Trigonal Y2VRh3 from first principles

This crystal was modelled from Y2VIr3 (R-3m; itself a constructed crystal) by replacing Ir by Rh.

How was it computed?
VASP relaxed the cell in r2SCAN, with PBE PAW potentials (V_sv, Y_sv, Rh_pv), a 500 eV cutoff, Gaussian smearing of 0.1 eV. That geometry also served for LDA (VASP). A copy was also relaxed with PBEsol (ABINIT) and the machine-learned potential PET-OMAD-S.

Computing times, on virtual CPUs of a shared AMD EPYC server
Method | k-points | One run
r2SCAN (VASP) | 8×8×8 | not given
r2SCAN (GPAW) | 8×8×8 | 2.6 min on 8 CPUs
PBEsol (ABINIT) | 8×8×8 | not given
LDA (VASP) | 8×8×8 | not given
LAK (VASP) | 8×8×8 | not given
PET-OMAD-S | n/a | under 1 s on 1 CPU
PBEsol+DMFT (w2dynamics) | 8×8×8 | not given
One run is the wall time to compute the 6-atom cell from scratch, at fixed geometry with those k-points, plus any analysis of its bands, orbitals and charges, which differs between methods. DMFT's k-points and times are for primitive cells, which can have fewer atoms, and one run covers its bands and all the iterations of its loop.

The density of states is a broadened average over interpolated bands, and can be 20% or more from the value at the Fermi level itself.

Where are the atoms?
The crystal is trigonal (R-3m). Its primitive cell in JSON:
{"lattice_angstrom": [[2.7934, 1.6128, 3.9236], [-2.7934, 1.6128, 3.9236], [0.0, -3.2256, 3.9236]], "species": ["V", "Y", "Y", "Rh", "Rh", "Rh"], "fractional": [[0.0, 0.0, 0.0], [0.3709, 0.3709, 0.3709], [0.6291, 0.6291, 0.6291], [0.0, 0.0, 0.5], [0.5, 0.0, 0.0], [0.0, 0.5, 0.0]]}

What is known of its stability?
At 0 K, PET-OMAD-S finds no imaginary vibration in a supercell of 48 atoms.

What does the calculation predict?
Property | r2SCAN | PBEsol | PET-OMAD-S | LDA
Formation energy (eV/atom) | −0.760 | −0.694 | −0.668 | n/a
Volume per atom (Å³) | 17.68 | 17.21 | 17.18 | n/a
Bulk modulus (GPa) | n/a | n/a | 146 | n/a
Density of states within 0.4 eV of E_F (states/eV per atom) | 0.57 | 0.63 | n/a | 0.65

It has no band gap in r2SCAN, and the states at the Fermi level are mainly V d and Rh d. The hybrid HSE06 in the program VASP has no result, as it failed a test of convergence. Dynamical mean-field theory (PBEsol+DMFT in w2dynamics; U = 4.5 eV and J = 0.67 eV on Rh d; U = 4.9 eV and J = 0.64 eV on V d) describes the paramagnet at 600 K. Such results depend on U and J. The paramagnet is a Fermi liquid. It has a mass enhancement of 1.3 and no large unscreened d moment.